Relaxed structures: amorphous Si35Ge17In12Te36

A learned potential made each cell by melting and quenching, and DFT then relaxed it at 0 K.

A cell of the glass, with its volume free (17 Ge, 12 In, 35 Si and 36 Te atoms), relaxed in r2SCAN+rVV10:
100
Lattice="14.2548 0 0 0 14.2548 0 0 0 14.2548" pbc="T T T"
Si 10.414 5.749 0.057
Si 12.074 13.092 0.111
Si 8.297 6.678 0.367
Te 1.751 11.945 0.457
Te 12.448 9.177 0.589
Si 10 9.988 0.556
Si 8.145 13.384 0.853
Te 6.622 2.609 0.996
In 2.843 9.048 0.997
In 3.893 13.852 1.018
Si 8.892 1.327 1.174
Ge 5.77 9.765 1.215
Si 8.133 8.799 1.389
Ge 10.17 12.242 1.384
Te 4.879 6.353 1.502
Si 7.066 5.116 1.635
Si 13.89 12.688 1.621
Si 12.763 2.04 1.687
Ge 3.309 3.938 1.958
Si 11.3 5.394 2.241
Te 6.238 12.373 2.232
Ge 13.382 4.233 2.437
Te 1.315 5.665 2.541
Si 0.011 0.528 2.658
Ge 10.606 1.777 2.79
Te 2.435 1.281 2.887
Si 10.073 3.955 3.608
Te 11.718 7.509 3.577
Si 7.948 8.667 3.72
Ge 5.596 9.092 3.722
Si 13.008 11.901 3.701
Si 10.655 12.112 3.748
Si 7.909 4.751 3.791
In 2.251 9.654 3.824
Ge 4.328 4.37 4.369
Ge 10.975 0.157 4.606
Te 3.464 12.396 4.592
Si 13.357 14.026 4.684
Ge 9.203 10.434 4.805
Ge 4.778 6.922 4.87
Te 13.543 3.475 4.97
Si 8.22 6.735 4.999
Te 13.914 9.966 4.959
Te 6.542 3.092 5.063
Ge 5.178 10.623 5.627
Si 11.12 3.595 5.671
Si 10.411 6.995 5.671
Te 7.454 11.877 6.096
Te 2.601 7.767 6.17
Te 2.926 3.314 6.373
Te 10.076 1.503 6.701
Te 10.524 9.236 6.814
Ge 2.256 13.404 6.778
Te 6.559 6.945 6.915
Ge 14.011 13.671 6.979
Te 11.048 5.386 7.469
Ge 4.343 9.357 7.674
Te 6.047 0.449 7.843
Si 3.588 1.095 7.753
Te 14.14 1.85 8.044
In 12.973 11.152 8.033
Te 2.399 11.226 8.253
In 4.596 4.505 8.571
In 0.26 8.531 8.599
Te 10.07 12.315 8.553
In 7.94 9.843 8.704
Te 0.641 5.295 9.068
In 5.436 11.786 9.199
Te 7.503 4.004 9.478
In 12.308 1.257 10.044
Si 2.884 6.035 10.087
Ge 7.061 1.466 10.187
Te 3.228 2.172 10.155
In 1.529 13.468 10.344
Te 11.045 3.977 10.62
Te 2.854 8.508 10.662
Ge 10.632 13.603 10.689
Te 10.802 8.322 11.15
Te 13.758 11.18 11.21
In 13.789 4.207 11.421
Si 8.775 0.522 11.674
Si 5.205 1.649 11.679
Te 3.913 11.994 11.795
Si 7.479 4.423 12.002
Te 7.532 10.894 12.041
Te 7.223 6.968 12.283
Si 11.663 12.074 12.26
Te 14.206 1.479 12.392
Te 3.225 5.105 12.451
Si 10.016 10.364 12.508
Si 9.715 4.012 12.817
Si 7.413 13.315 12.908
Si 5.111 13.918 12.894
Si 5.499 3.566 13.004
In 0.872 9.098 12.967
Ge 4.405 7.527 13.184
Te 14.096 6.231 13.288
Si 11.821 7.291 13.252
Si 9.903 1.773 13.362
Si 12.132 1.159 13.897

A cell of the glass, with its volume free (17 Ge, 12 In, 35 Si and 36 Te atoms), relaxed in r2SCAN+rVV10:
100
Lattice="14.0934 0 0 0 14.0934 0 0 0 14.0934" pbc="T T T"
Te 10.34 5.896 0
In 3.092 5.289 0.119
Ge 12.855 4.858 0.393
Ge 9.131 3.562 0.742
Te 11.267 12.836 0.707
Te 0.205 6.952 1.135
Te 6.748 4.841 1.155
Si 7.434 8.595 1.322
Si 7.934 10.937 1.369
Si 9.34 7.332 1.898
In 4.478 1.514 1.986
Te 11.366 8.946 2.013
In 13.49 2.788 2.087
Te 3.605 7.942 2.213
Si 10.124 11.206 2.209
In 13.103 0.013 2.455
Te 2.27 3.436 2.53
Te 1.314 12.303 2.796
Te 6.393 12.262 2.949
Ge 6.302 3.094 3.097
Si 5.974 8.124 3.137
Te 10.215 3.953 3.222
Si 14.004 6.85 3.697
Si 9.041 6.11 3.878
Ge 8.218 1.798 4.342
Ge 2.139 7.453 4.365
In 13.351 4.372 4.488
Si 12.315 8.353 4.457
Ge 6.272 10.132 4.455
Ge 10.316 11.603 4.549
Si 6.756 6.419 4.587
Te 3.973 0.432 4.673
Ge 1.577 1.897 4.66
Ge 5.159 4.59 4.784
Si 0.727 11.201 4.959
Ge 9.972 13.988 5.077
Te 12.562 0.453 5.207
Si 12.488 10.59 5.325
Si 10.545 7.04 5.461
Si 3.156 5.653 5.615
Si 2.283 9.483 5.619
Ge 8.444 10.358 5.679
Ge 6.264 1.199 5.868
Si 4.502 10.14 6.114
Te 1.489 3.944 6.541
In 9.174 3.083 6.561
Te 11.505 4.965 6.652
Si 7.062 7.197 6.79
Si 9.11 8.333 6.84
Te 1.538 12.928 6.83
Si 5.61 3.381 6.869
Si 4.093 12.12 7.325
Si 6.074 13.437 7.411
Si 7.882 11.89 7.487
Te 13.548 7.732 7.648
Si 12.794 10.228 7.63
Si 5.301 8.513 7.723
Te 9.97 13.299 7.667
Si 1.775 8.705 7.798
Te 7.384 4.962 8.052
Te 3.431 6.717 8.061
Te 12.533 1.841 8.397
Si 0.298 11.616 8.706
In 9.553 1.834 9.078
Si 9.391 8.758 9.116
In 4.615 2.733 9.226
Te 2.421 0.869 9.449
Ge 7.832 10.589 9.511
Te 11.249 10.433 9.555
Ge 3.951 11.398 9.587
Te 6.389 0.366 9.691
Si 1.888 10.169 9.664
Si 5.646 9.743 9.759
Te 10.71 4.714 10.287
Si 13.021 1.337 10.74
Te 13.367 12.819 10.831
Ge 9.953 7.221 10.973
Te 1.509 4.415 11.079
Ge 3.932 13.35 11.137
Si 1.078 1.984 11.299
In 9.416 0.224 11.465
Te 7.386 6.481 11.504
Si 8.581 11.707 11.552
Te 13.186 7.961 11.661
Si 1.351 9.065 11.692
In 13.007 5.105 11.827
In 8.262 3.388 11.904
Te 4.988 3.539 11.895
Te 3.486 7.559 11.95
Si 5.374 9.294 12.049
Ge 1.639 12.696 12.199
Te 9.641 9.665 12.725
Te 11.654 1.638 12.811
Si 7.32 8.441 13.07
In 4.613 1.028 13.269
Te 4.727 11.286 13.504
Si 7.221 12.006 13.454
Te 1.428 0.878 13.566
Te 1.079 10.602 13.695
Te 7.544 0.404 13.795

A cell of the glass, with its volume free (17 Ge, 12 In, 35 Si and 36 Te atoms), relaxed in r2SCAN+rVV10:
100
Lattice="14.1873 0 0 0 14.1873 0 0 0 14.1873" pbc="T T T"
Si 11.743 1.548 0.494
Ge 5.632 5.137 0.794
Te 9.336 2.093 1.007
Si 2.192 10.367 0.989
Si 6.339 11.021 1.003
Si 10.51 4.395 1.208
Si 1.133 12.481 1.179
Si 0.86 2.262 1.382
Te 10.948 12.256 1.482
Ge 2.33 0.407 1.636
Te 9.026 6.265 1.855
Te 7.915 9.389 2.01
Te 2.03 4.388 2.14
Si 13.985 5.627 2.113
Te 12.474 9.215 2.347
Si 12.964 1.995 2.443
Te 6.097 3.052 2.531
Ge 13.369 11.844 2.618
Te 4.89 12.248 2.573
Te 4.171 7.479 2.742
Si 12.234 4.198 2.846
Si 2.11 8.926 2.886
Si 0.125 7.687 3.258
In 9.156 0.356 3.785
In 7.759 4.8 3.965
Te 3.143 0.8 4.064
Te 12.224 0.683 4.542
In 6.09 9.413 4.608
In 4.14 3.628 4.746
Te 10.375 7.064 4.927
Te 9.897 10.696 4.868
Si 11.362 4.672 4.986
Ge 13.503 12.502 5.046
In 5.744 13.613 5.143
Te 1.976 9.947 5.246
Ge 3.935 6.369 5.281
Te 9.436 3.128 5.523
Si 0.215 8.132 5.579
Te 6.565 6.531 5.835
In 7.86 12.103 6.248
In 1.383 13.742 6.346
Te 5.976 2.028 6.449
Te 0.97 5.875 6.468
Ge 11.864 11.162 6.535
Te 1.204 2.386 6.612
Si 12.714 5.262 6.857
Si 12.873 8.996 7.147
Si 11.437 7.183 7.224
Te 3.871 12.642 7.237
Te 6.492 10.086 7.831
Te 9.124 13.899 8.127
Ge 4.607 0.794 8.48
Te 3.475 7.742 8.555
Te 13.68 13.117 8.63
Si 0.496 2.764 8.982
Si 12.946 4.349 8.991
In 8.999 9.564 9.099
In 10.927 11.681 9.06
Te 9.745 6.744 9.159
Te 10.739 3.073 9.319
Te 6.259 4.732 9.343
Ge 13.768 8.556 9.386
Ge 6.795 14.081 9.498
Si 1.873 9.116 9.915
Te 2.67 3.546 9.993
Ge 1.876 11.6 10.121
Si 13.963 0.879 10.15
Si 13.341 6.297 10.36
In 5.414 7.186 10.461
In 6.541 11.632 10.597
Ge 12.467 10.249 10.782
Si 11.904 1.597 10.993
Ge 3.554 0.368 11.51
Ge 11.25 6.694 11.514
Te 7.374 9.02 11.514
Te 7.385 1.43 11.551
Si 6.076 3.624 11.581
Te 10.559 13.715 11.697
Si 0.215 11.141 11.874
Te 3.966 11.74 11.95
Si 1.88 8.069 12.035
Ge 1.13 0.573 12.073
Si 0.692 6.071 12.191
Si 2.008 4.132 12.365
Si 11.353 8.938 12.493
Si 12.448 2.883 12.9
Te 7.558 5.001 13.076
Te 4.117 7.52 13.112
Si 0.55 2.558 13.254
Ge 4.261 3.751 13.289
Si 11.528 5.001 13.333
Ge 0.017 12.995 13.304
Si 0.815 9.544 13.46
Te 7.725 12.424 13.609
In 9.227 9.916 13.709
Si 11.971 13.619 13.812
Ge 4.356 10.134 14.047
Te 4.338 1.057 14.053
Si 13.427 6.204 14.071
Si 13.012 8.51 14.095

A cell of the glass, with its volume free (17 Ge, 12 In, 35 Si and 36 Te atoms), relaxed in r2SCAN+rVV10:
100
Lattice="14.1797 0 0 0 14.1797 0 0 0 14.1797" pbc="T T T"
Ge 7.323 4.848 0.1
Te 8.851 8.542 0.15
Si 13.42 11.605 0.159
In 7.429 13.1 0.373
Te 0.734 2.971 0.545
Te 13.525 7.061 0.526
Ge 13.52 13.989 0.617
Si 4.752 1.822 0.703
In 2.071 5.715 0.679
Ge 8.337 2.838 1.193
Ge 11.088 14.078 1.244
In 6.412 10.244 1.346
Te 4.673 7.596 1.489
Te 10.049 11.634 1.758
Ge 2.749 2.156 1.981
Si 12.358 10.656 2.029
Si 6.467 5.855 2.119
Te 3.837 12.627 2.243
Si 6.399 2.049 2.34
Te 11.372 4.895 2.333
Ge 11.873 8.289 2.351
Si 14.144 13.743 2.947
Ge 7.273 14.054 2.977
Si 9.797 3.119 3.081
In 13.726 3.633 3.207
Ge 2.2 0.172 3.297
Si 10.855 1.059 3.348
Si 5.713 4.076 3.479
Te 8.098 7.204 3.498
Si 3.367 3.806 3.676
Te 1.591 5.639 3.783
Ge 13.436 11.684 3.927
Te 2.766 9.51 4.093
Si 5.536 12.876 4.073
Si 13.038 1.241 4.167
Si 9.158 14.113 4.504
Te 6.473 10.563 4.601
Te 13.096 7.869 4.669
Si 0.432 9.872 4.914
Si 8.866 3.341 5.251
Te 9.725 11.854 5.487
Si 2.698 0.636 5.608
Si 6.773 4.405 5.58
Si 7.095 6.715 5.75
Si 3.235 2.903 5.851
Si 12.157 12.351 5.885
Si 4.417 9.948 5.973
Si 4.682 13.695 6.085
Si 8.377 1.258 6.24
Te 11.23 3.962 6.207
Si 12.934 0.374 6.341
Te 4.843 7.526 6.734
Si 5.295 3.214 7.009
Si 6.202 1.007 7.128
Te 8.963 7.75 7.055
Si 0.972 14.172 7.091
Te 1.33 3.962 7.168
Si 0.539 10.185 7.196
Si 3.992 11.876 7.42
Si 11.778 1.948 7.743
Te 12.28 10.594 7.795
In 7.792 11.379 7.969
Si 1.679 12.082 7.962
Si 9.589 1.419 8.242
Te 1.273 8.037 8.235
Ge 0.967 1.767 8.718
Ge 7.047 8.617 8.801
Te 8.522 3.694 8.922
Te 12.077 6.289 8.959
Te 5.075 4.634 9.126
Ge 6.324 0.498 9.523
Si 13.063 2.517 9.669
Te 5.159 12.275 9.666
Ge 2.477 4.415 9.821
In 3.859 9.166 9.757
Te 8.987 13.738 9.822
Si 10.007 5.385 10.157
In 13.254 8.833 10.298
Te 9.348 9.487 10.292
Ge 12.882 12.807 10.27
Te 2.937 1.748 10.391
Ge 8.174 7.01 10.445
Te 1.382 11.89 10.473
Ge 13.373 4.72 10.844
In 6.992 2.3 11.64
Te 12.813 1.018 11.7
Te 3.111 6.898 11.823
Te 10.959 4.427 12.282
Te 11.86 11.294 12.337
In 11.363 7.559 12.579
In 0.742 8.516 12.622
Te 5.236 10.166 12.645
In 8.322 10.956 12.651
In 1.613 0.054 12.794
Ge 7.456 6.88 12.836
Si 5.178 7.726 13.128
Te 5.116 0.007 13.155
Te 4.897 4.004 13.519
Te 9.356 1.042 13.699
Te 1.62 10.795 14.056

A cell of the glass, with its volume free (17 Ge, 12 In, 35 Si and 36 Te atoms), relaxed in r2SCAN+rVV10:
100
Lattice="14.3176 0 0 0 14.3176 0 0 0 14.3176" pbc="T T T"
Te 12.897 7.696 0.005
Ge 3.447 9.811 0.032
Si 7.509 2.173 0.221
Ge 3.873 3.949 0.21
Te 5.374 12.4 0.67
Ge 9.824 2.643 0.768
Si 10.508 0.336 1.032
Ge 7.533 5.684 0.992
Si 6.11 3.815 1.07
Si 6.221 7.589 1.116
Te 8.001 9.385 1.292
Ge 13.961 2.15 1.398
Ge 6.693 0.301 1.47
Ge 2.651 12.474 1.523
Ge 3.045 0.599 1.7
Si 13.406 4.439 1.889
Te 1.232 5.892 1.924
Si 12.471 0.421 2.262
Te 13.663 12.511 2.27
Si 2.938 4.042 2.482
In 2.436 8.829 2.471
Si 8.765 14.273 2.56
Si 1.6 2.121 2.723
Ge 6.212 10.805 2.744
Si 5.017 1.122 2.95
Si 8.947 5.579 2.893
Si 10.163 3.6 2.959
Te 10.534 7.517 3.053
Si 5.153 3.468 3.235
Te 4.831 7.288 3.158
Ge 8.046 12.313 3.647
Si 12.277 4.158 3.898
Si 9.346 1.707 4.042
Te 3.128 12.087 4.256
Ge 11.626 0.925 4.497
Te 10.257 11.171 4.651
In 0.49 13.193 4.729
Si 11.674 6.182 4.9
Ge 4.651 14.185 4.969
Te 7.556 6.091 5.107
Te 1.067 1.671 5.169
In 1.558 8.015 5.212
Si 6.123 3.851 5.375
Si 6.703 13.021 5.513
Si 12.905 2.645 5.669
Te 2.177 5.126 5.708
Si 7.916 2.312 5.799
Si 11.219 13.269 5.808
Te 13.166 7.641 6.255
Si 9.827 5.703 6.366
Te 6.163 10.714 6.46
Te 13.256 12.354 6.939
Si 7.574 0.305 6.962
Ge 4.171 3.945 6.957
In 8.902 10.332 7.059
In 3.976 1.202 7.319
Si 9.254 3.567 7.293
Te 1.575 9.891 7.547
In 3.467 12.182 7.544
Si 9.748 13.972 7.5
Te 4.949 7.652 8.028
Te 10.997 1.84 8.06
Te 9.766 7.703 8.079
Si 4.039 5.429 8.922
Te 1.624 0.139 9.026
Te 6.201 0.63 9.018
Te 7.703 4.131 9.185
Te 9.575 12.059 9.171
Te 1.628 6.079 9.427
In 7.323 6.882 9.45
In 2.993 9.172 9.895
Te 4.643 11.609 10.25
In 12.857 11.528 10.251
Te 13.22 3.769 10.378
Te 12.849 8.178 10.372
Si 2.91 13.273 10.969
Te 5.008 4.533 11.091
In 14.201 1.158 11.25
Ge 10.403 2.955 11.174
Te 11.441 0.358 11.308
Te 6.291 8.6 11.591
Si 1.494 6.028 12.006
Te 4.345 0.704 12.103
Te 7.786 1.973 12.11
Si 0.167 8.01 12.311
In 10.867 8.775 12.401
Ge 1.922 9.636 12.397
Te 1.071 12.218 12.36
Si 0.005 4.31 12.616
Te 8.081 12.854 12.58
In 8.429 10.081 12.827
Si 3.66 5.715 12.894
Te 8.886 5.855 13.069
Si 10.664 4.054 13.369
Ge 10.499 13.329 13.352
Si 0.699 2.209 13.52
Te 12.103 11.317 13.509
Ge 4.732 7.784 13.595
Si 2.982 1.817 13.926
Si 12.648 5.111 14.103

A cell of the glass, with its volume free (17 Ge, 12 In, 35 Si and 36 Te atoms), relaxed in r2SCAN+rVV10:
100
Lattice="14.1893 0 0 0 14.1893 0 0 0 14.1893" pbc="T T T"
Si 5.387 5.388 0.001
Ge 10.176 7.177 0.126
Si 7.096 11.951 0.132
Te 1.118 1.729 0.287
Te 0.254 5.279 0.295
Te 12.009 13.66 0.317
Si 1.686 11.997 0.439
Si 9.151 4.908 0.477
Te 7.309 0.195 0.781
Si 1.723 7.258 0.844
Te 7.838 8.75 1.243
Si 0.193 13.702 1.205
Si 3.625 6.039 1.464
Te 10.566 3.185 1.716
Si 7.134 5.211 1.663
Si 4.397 9.62 1.655
Ge 12.655 9.465 2.048
Si 6.394 10.721 1.996
Si 2.369 10.677 2.227
Te 11.832 6.803 2.299
Si 0.827 8.885 2.345
Ge 0.711 3.593 2.417
In 9.947 14.181 2.491
Te 3.327 3.989 2.875
Si 6.918 7.15 2.945
Ge 4.591 7.587 2.957
Te 4.11 0.046 3.279
Te 10.324 11.32 3.38
Te 6.863 3.509 3.538
Te 0.151 13.407 3.767
Si 2.512 12.354 3.914
Ge 9.554 3.63 4.175
Ge 6.461 11.17 4.332
Si 1.154 8.135 4.481
Ge 10.916 1.505 4.673
Ge 8.037 0.868 4.817
Te 0.311 5.791 4.761
Ge 8.369 7.691 4.757
In 1.561 1.986 4.866
In 10.491 6.102 4.938
Ge 6.026 13.517 4.946
Si 3.442 8.155 4.973
Ge 8.582 10.199 4.989
Si 4.728 10.006 5.574
Te 12.955 2.644 5.894
Te 13.885 9.603 5.98
Si 3.236 11.709 6.074
Te 10.101 13.756 6.315
Te 7.609 2.684 6.895
Ge 5.303 4.872 6.898
Si 4.668 13.373 6.92
Te 3.137 6.719 7.105
Te 7.235 7.05 7.143
Si 1.445 10.888 7.265
Te 3.555 1.438 7.377
In 13.745 6.12 7.547
Te 9.372 10.537 7.491
Ge 5.762 9.239 7.585
In 10.951 6.223 7.758
Te 0.114 12.95 7.765
In 8.292 0.366 8.336
Si 6.209 13.009 8.638
In 13.04 2.406 8.719
Te 1.144 4.017 8.662
Si 7.115 10.831 8.68
Si 4.005 8.377 8.899
Te 10.564 3.637 9.147
Si 2.162 9.839 9.239
Te 5.228 4.637 9.683
Te 0.389 8.113 9.799
Si 3.148 0.95 9.863
Si 1.275 13.614 9.932
In 10.834 7.914 10.044
Te 11.458 10.756 10.298
Si 4.22 6.781 10.638
Ge 5.191 14.057 10.564
Te 13.197 0.351 10.733
Si 7.45 10.225 10.9
Ge 1.999 11.52 10.974
Te 9.405 14.146 11.003
In 3.005 3.214 11.286
Te 7.868 7.722 11.276
Si 1.956 6.778 11.383
Si 9.362 11.531 11.409
Ge 0.765 4.628 11.603
Si 4.128 12.32 11.775
In 11.3 4.032 11.856
In 6.969 1.238 12.279
Te 8.464 3.908 12.408
Te 12.072 6.681 12.362
Ge 5.786 10.846 12.53
Si 5.611 7.144 12.56
Si 1.051 10.457 12.964
Si 2.302 8.442 13.068
In 12.698 2.032 13.27
Te 12.83 9.949 13.548
Te 4.815 2.983 13.553
Si 4.567 9.002 13.558
Te 9.503 11.235 13.89
Te 3.694 13.407 13.996
